Relaxed surfaces of Ba2Ni9B6 (R-3c)

Miller indices refer to the conventional cell with roughly a = 10.0 Å, c = 14.4 Å. A slab's termination, or an adsorbate's site, needn't be the most stable one. Unless it was free, the lattice is the bulk crystal's, which may come from another functional.

A (11-20) slab with B6Ba6Ni3 beyond the crystal's formula (B36Ba16Ni48), relaxed in r2SCAN:
100
Lattice="7.4915 0 0 1.738 11.0565 0 0 0 30.7418" pbc="T T F"
Ba 0.717 1.793 7.915
Ba 3.898 3.735 7.915
Ba 5.399 7.118 8.147
Ba 8.445 9.467 8.147
B 5.52 2.109 9.736
B 6.586 3.42 9.736
B 1.13 5.771 9.819
B 5.223 10.814 9.819
Ni 3.506 1.741 10.04
Ni 1.109 3.787 10.04
B 2.22 7.09 9.97
B 4.132 9.494 9.97
Ni 5.413 0.168 10.072
Ni 6.693 5.36 10.072
Ni 1.635 0.194 10.405
Ni 2.98 5.335 10.405
Ni 4.089 7.532 10.445
Ni 7.826 7.505 10.375
Ni 2.264 9.052 10.445
Ni 6.018 9.08 10.375
Ni 7.284 1.713 10.557
Ni 4.822 3.815 10.557
B 1.75 2.105 11.19
B 2.865 3.424 11.19
B 4.879 5.753 11.181
B 5.985 7.075 11.173
B 7.859 9.51 11.173
B 8.966 10.832 11.181
Ni 0.734 0.965 12.635
Ni 3.88 4.563 12.635
Ni 6.922 8.292 12.565
Ba 4.872 1.368 12.85
Ba 7.235 4.161 12.85
Ba 2.017 6.895 12.999
Ba 4.336 9.69 12.999
Ni 2.307 2.764 13.106
Ni 5.345 6.498 13.057
Ni 8.5 10.087 13.057
B 0.221 0.253 14.524
B 1.332 1.576 14.531
B 3.282 3.952 14.531
B 4.394 5.275 14.524
B 6.372 7.63 14.496
B 7.472 8.954 14.496
Ni 6.328 5.662 15.194
Ni 4.389 7.263 15.184
Ni 1.963 9.321 15.184
Ni 7.516 10.922 15.194
Ni 3.233 1.978 15.32
Ni 1.382 3.55 15.32
Ni 6.978 1.978 15.422
Ni 5.128 3.55 15.422
Ni 2.582 5.662 15.548
Ni 3.771 10.922 15.548
Ni 8.135 7.263 15.558
Ni 5.709 9.321 15.558
B 3.967 0.253 16.218
B 5.078 1.576 16.211
B 7.028 3.952 16.211
B 8.14 5.275 16.218
B 2.627 7.63 16.246
B 3.726 8.954 16.246
Ni 6.053 2.764 17.636
Ni 1.599 6.498 17.684
Ba 5.763 6.895 17.742
Ba 8.082 9.69 17.742
Ni 4.754 10.087 17.684
Ba 1.126 1.368 17.892
Ba 3.489 4.161 17.892
Ni 4.48 0.965 18.107
Ni 7.626 4.563 18.107
Ni 3.176 8.292 18.177
B 5.495 2.105 19.552
B 6.611 3.424 19.552
B 1.133 5.753 19.561
B 2.239 7.075 19.569
B 4.113 9.51 19.569
B 5.22 10.832 19.561
Ni 3.539 1.713 20.185
Ni 1.076 3.815 20.185
Ni 5.381 0.194 20.337
Ni 6.725 5.335 20.337
Ni 7.834 7.532 20.297
Ni 6.01 9.052 20.297
Ni 4.081 7.505 20.366
Ni 2.272 9.08 20.366
Ni 1.667 0.168 20.67
Ni 7.252 1.741 20.702
Ni 4.854 3.787 20.702
Ni 2.948 5.36 20.67
B 5.966 7.09 20.772
B 7.878 9.494 20.772
B 4.875 5.771 20.923
B 8.969 10.814 20.923
B 1.775 2.109 21.005
B 2.84 3.42 21.005
Ba 1.653 7.118 22.595
Ba 4.699 9.467 22.595
Ba 4.463 1.793 22.827
Ba 7.644 3.735 22.827

A (11-20) slab with B6Ba6Ni5 beyond the crystal's formula (B36Ba16Ni50), relaxed in r2SCAN:
102
Lattice="7.4915 0 0 1.738 11.0565 0 0 0 30.7418" pbc="T T F"
Ba 3.377 8.097 7.286
Ba 4.251 4.064 7.851
Ba 0.883 1.215 8.004
Ba 7.093 8.994 7.979
Ni 4.544 0.943 8.324
B 5.513 2.054 9.71
B 5.26 10.823 9.672
B 6.619 3.401 9.841
B 1.1 5.746 9.805
B 4.184 9.495 9.815
B 2.208 7.09 9.875
Ni 1.088 3.767 10.042
Ni 6.634 5.391 10.014
Ni 4.172 7.477 10.095
Ni 2.248 9.078 10.126
Ni 3.509 1.745 10.281
Ni 5.462 0.109 10.368
Ni 2.943 5.347 10.397
Ni 7.864 7.477 10.439
Ni 1.682 0.136 10.52
Ni 5.999 9.035 10.514
Ni 7.319 1.705 10.565
Ni 4.813 3.814 10.554
B 4.848 5.771 11.148
B 5.973 7.071 11.147
B 1.731 2.115 11.234
B 2.836 3.452 11.217
B 7.936 9.432 11.209
B 9.039 10.763 11.23
Ni 3.803 4.65 12.619
Ni 6.995 8.207 12.618
Ni 0.749 0.939 12.668
Ba 7.732 4.752 12.8
Ba 2.561 7.575 12.888
Ba 5.394 2.002 12.951
Ni 5.351 6.49 13.042
Ba 4.898 10.307 12.963
Ni 2.356 2.704 13.102
Ni 8.436 10.15 13.106
B 3.281 3.952 14.513
B 4.39 5.277 14.502
B 6.378 7.631 14.512
B 7.485 8.951 14.53
B 0.213 0.255 14.567
B 1.322 1.573 14.56
Ni 3.27 1.924 15.242
Ni 6.326 5.667 15.186
Ni 4.418 7.284 15.181
Ni 1.376 3.518 15.26
Ni 1.915 9.373 15.284
Ni 7.504 10.931 15.272
Ni 6.984 2.01 15.482
Ni 5.09 3.605 15.499
Ni 2.595 5.654 15.47
Ni 8.184 7.212 15.458
Ni 5.68 9.301 15.561
Ni 3.772 10.918 15.556
B 3.97 0.251 16.24
B 5.079 1.576 16.229
B 7.038 3.955 16.182
B 8.148 5.273 16.175
B 2.613 7.634 16.211
B 3.72 8.954 16.23
Ni 6.005 2.824 17.64
Ni 1.663 6.434 17.636
Ni 4.747 10.095 17.7
Ba 2.967 3.526 17.791
Ba 5.2 6.278 17.779
Ba 0.628 0.777 17.942
Ba 7.537 9.01 17.853
Ni 4.558 0.878 18.123
Ni 7.611 4.59 18.074
Ni 3.103 8.378 18.123
B 5.525 2.077 19.525
B 6.63 3.414 19.508
B 1.06 5.822 19.512
B 2.162 7.153 19.532
B 4.125 9.514 19.595
B 5.251 10.814 19.593
Ni 3.548 1.714 20.187
Ni 1.041 3.824 20.177
Ni 6.678 5.393 20.222
Ni 4.099 7.55 20.228
Ni 5.418 0.181 20.345
Ni 2.235 9.108 20.303
Ni 2.899 5.419 20.374
Ni 4.851 3.783 20.46
Ni 7.85 7.507 20.616
Ni 5.927 9.107 20.646
Ni 1.726 0.137 20.727
Ni 7.273 1.761 20.7
B 1.742 2.127 20.9
B 5.914 7.09 20.927
B 7.89 9.494 20.867
B 8.998 10.839 20.937
B 2.848 3.474 21.032
B 4.838 5.761 21.07
Ni 3.817 4.586 22.418
Ba 7.478 4.314 22.738
Ba 3.005 7.591 22.763
Ba 4.109 1.464 22.89
Ba 6.722 8.488 23.456

A (11-20) slab with B6Ba4Ni5 beyond the crystal's formula (B36Ba14Ni50), relaxed in r2SCAN:
100
Lattice="7.4915 0 0 1.738 11.0565 0 0 0 30.7418" pbc="T T F"
Ba 0.855 0.542 7.984
Ba 3.803 5.021 7.988
Ba 6.973 8.3 7.997
Ni 3.184 8.299 8.333
B 2.224 7.137 9.721
B 4.158 9.441 9.741
B 5.495 2.086 9.828
B 6.629 3.441 9.835
B 1.109 5.782 9.81
B 5.275 10.796 9.839
Ni 1.106 3.783 10.02
Ni 6.649 5.409 10.04
Ni 5.472 0.118 10.092
Ni 3.537 1.732 10.064
Ni 4.182 7.468 10.311
Ni 2.201 9.127 10.314
Ni 1.714 0.16 10.521
Ni 7.333 1.718 10.453
Ni 4.797 3.819 10.46
Ni 2.905 5.368 10.545
Ni 7.877 7.486 10.513
Ni 6.01 9.067 10.495
B 1.76 2.11 11.191
B 2.875 3.413 11.192
B 4.881 5.737 11.198
B 5.988 7.071 11.199
B 7.88 9.507 11.219
B 8.985 10.84 11.213
Ni 0.713 0.996 12.633
Ni 3.891 4.556 12.638
Ni 6.954 8.261 12.631
Ba 7.463 4.405 12.825
Ba 5.076 1.596 12.872
Ba 2.264 7.183 12.933
Ba 4.521 9.919 12.967
Ni 2.336 2.729 13.108
Ni 5.341 6.499 13.065
Ni 8.498 10.11 13.085
B 0.224 0.261 14.538
B 1.33 1.581 14.539
B 3.275 3.95 14.529
B 4.385 5.273 14.528
B 6.373 7.631 14.523
B 7.481 8.957 14.527
Ni 6.323 5.663 15.195
Ni 4.396 7.277 15.176
Ni 1.952 9.347 15.224
Ni 7.522 10.923 15.23
Ni 3.241 1.957 15.306
Ni 1.385 3.528 15.323
Ni 6.975 2.001 15.419
Ni 5.119 3.572 15.435
Ni 2.576 5.662 15.512
Ni 8.146 7.238 15.518
Ni 3.776 10.922 15.547
Ni 5.703 9.308 15.565
B 3.976 0.256 16.214
B 5.085 1.578 16.213
B 7.031 3.947 16.203
B 8.137 5.267 16.203
B 2.617 7.627 16.214
B 3.725 8.953 16.219
Ni 6.024 2.799 17.634
Ni 1.601 6.475 17.657
Ni 4.758 10.086 17.677
Ba 5.577 6.666 17.774
Ba 7.835 9.401 17.809
Ba 0.898 1.123 17.917
Ba 3.285 3.932 17.87
Ni 4.47 0.972 18.104
Ni 7.648 4.532 18.109
Ni 3.144 8.324 18.111
B 1.113 5.745 19.529
B 2.219 7.078 19.523
B 4.11 9.514 19.543
B 5.218 10.847 19.544
B 5.485 2.115 19.55
B 6.6 3.418 19.551
Ni 5.455 0.16 20.197
Ni 6.647 5.368 20.221
Ni 4.089 7.517 20.247
Ni 2.221 9.099 20.229
Ni 3.564 1.709 20.282
Ni 1.028 3.81 20.289
Ni 7.898 7.458 20.428
Ni 5.917 9.116 20.431
Ni 1.711 0.119 20.701
Ni 7.254 1.745 20.722
Ni 4.823 3.796 20.678
Ni 2.889 5.41 20.65
B 1.731 2.087 20.907
B 2.865 3.442 20.914
B 4.824 5.788 20.903
B 8.989 10.802 20.931
B 5.94 7.144 21.001
B 7.874 9.447 21.021
Ni 6.914 8.286 22.409
Ba 3.126 8.285 22.745
Ba 4.558 0.508 22.753
Ba 7.505 4.987 22.758

A (11-20) slab with B6Ba10Ni5 beyond the crystal's formula (B48Ba24Ni68), relaxed in r2SCAN:
140
Lattice="11.1922 0 0 -2.3266 14.8013 0 0 0 26.4216" pbc="T T F"
Ba 2.983 11.811 7.02
Ba 1.712 8.267 8.115
Ba 5.183 0.789 8.341
Ba 1.526 2.318 8.314
Ba 9.462 4.808 8.318
Ba 5.378 6.839 8.265
Ba -1.25 10.956 8.305
Ni 7.03 9.709 8.364
Ba 6.58 13.076 8.351
Ni 4.768 10.258 8.504
Ni 1.872 5.49 8.681
Ni 0.813 13.107 8.705
B 3.253 4.83 10.024
B 7.644 8.755 9.99
B 3.509 11.206 9.978
B 2.028 12.15 10.018
B 8.869 1.452 10.13
B 0.607 6.306 10.057
B 6.088 9.652 10.065
B -0.554 13.706 10.121
B 7.417 2.357 10.155
B 4.745 3.971 10.151
B -0.868 7.196 10.165
B -2.014 14.608 10.246
Ni 6.734 4.264 10.395
Ni 8.321 6.88 10.389
Ni 9.608 9.027 10.429
Ni 10.825 1.686 10.478
Ni 4.094 9.255 10.496
Ni 5.433 11.501 10.53
Ni 5.471 2.163 10.561
Ni 3.697 13.164 10.587
Ni 7.237 14.394 10.572
Ni 7.273 0.439 10.692
Ni 3.168 2.904 10.737
Ni 1.302 4.505 10.739
Ni 2.601 6.68 10.654
Ni 1.911 10.252 10.726
Ni 1.93 0.823 10.76
Ni 8.99 3.301 10.823
Ni 0.678 8.217 10.847
Ni 7.739 10.629 10.757
Ni 0.121 11.892 10.766
Ni 8.988 12.705 10.768
Ni 1.409 14.02 10.759
Ni 10.197 5.372 10.935
Ni 4.877 5.804 10.881
Ni 6.106 7.874 10.939
B 5.365 0.217 11.469
B 3.877 1.126 11.489
B 1.199 2.621 11.53
B 7.074 12.459 11.515
B 5.601 13.37 11.466
B -0.298 3.512 11.562
B 8.257 5.115 11.583
B 6.782 6.016 11.599
B -0.022 9.99 11.582
B -1.516 10.867 11.552
B 4.136 7.577 11.702
B 2.627 8.466 11.682
Ni 4.349 14.22 12.849
Ni 2.523 1.849 12.931
Ni 9.52 4.256 13.017
Ni 1.339 9.278 13.009
Ni 8.356 11.621 12.954
Ni 5.508 6.86 13.069
Ba 8.58 8.301 13.122
Ba 9.573 0.953 13.154
Ba 6.555 2.802 13.177
Ba 3.474 4.598 13.245
Ba 5.365 10.153 13.228
Ba 2.338 12.049 13.193
Ba 0.456 6.448 13.267
Ba -0.878 13.901 13.299
Ni 4.521 0.54 13.352
Ni 0.509 3.144 13.404
Ni 6.363 12.924 13.413
Ni 7.506 5.552 13.491
Ni -0.654 10.581 13.468
Ni 3.353 7.982 13.572
B 5.076 13.736 14.739
B 3.566 14.625 14.719
B 3.247 1.384 14.822
B 1.771 2.286 14.839
B 7.725 12.212 14.839
B 10.327 3.889 14.86
B 8.83 4.78 14.892
B 6.152 6.275 14.933
B 0.628 9.743 14.906
B 9.218 11.334 14.869
B 4.664 7.184 14.953
B 2.101 8.832 14.956
Ni 5.152 1.597 15.54
Ni -0.169 2.028 15.487
Ni 1.597 14.328 15.483
Ni 1.038 4.1 15.599
Ni 7.024 13.985 15.575
Ni 8.727 2.896 15.682
Ni 6.861 4.497 15.685
Ni 8.099 6.578 15.662
Ni 2.756 6.961 15.729
Ni 6.293 8.182 15.663
Ni -1.285 9.497 15.654
Ni 7.581 10.31 15.656
Ni -0.037 11.573 15.664
Ni 5.791 11.95 15.695
Ni 7.428 0.721 15.767
Ni 0.466 7.807 15.85
Ni 4.005 9.038 15.834
Ni 4.558 5.238 15.86
Ni -0.796 5.715 15.943
Ni 2.269 10.701 15.892
Ni 3.608 12.947 15.926
Ni 1.708 0.521 16.033
Ni 3.294 3.137 16.026
Ni -1.906 13.175 15.993
B 9.717 7.594 16.176
B 10.897 0.204 16.257
B 5.284 3.429 16.271
B 2.612 5.044 16.267
B 1.159 5.949 16.291
B 8.256 8.496 16.301
B 9.422 1.095 16.365
B 6.776 2.571 16.397
B 5.674 10.052 16.403
B 4.194 10.996 16.443
B 1.614 12.55 16.357
B 0.058 13.447 16.432
Ni 8.157 1.911 17.74
Ni 6.889 9.095 17.717
Ni 2.935 11.944 17.917
Ba 0.567 2.593 18.104
Ba 8.503 5.082 18.108
Ba 4.846 6.612 18.081
Ba 1.123 9.126 18.071
Ba 8.952 11.246 18.117
Ni 0.672 12.493 18.057
Ba 4.651 0.561 18.157
Ba 5.99 13.935 18.307
Ba 4.719 10.391 19.402
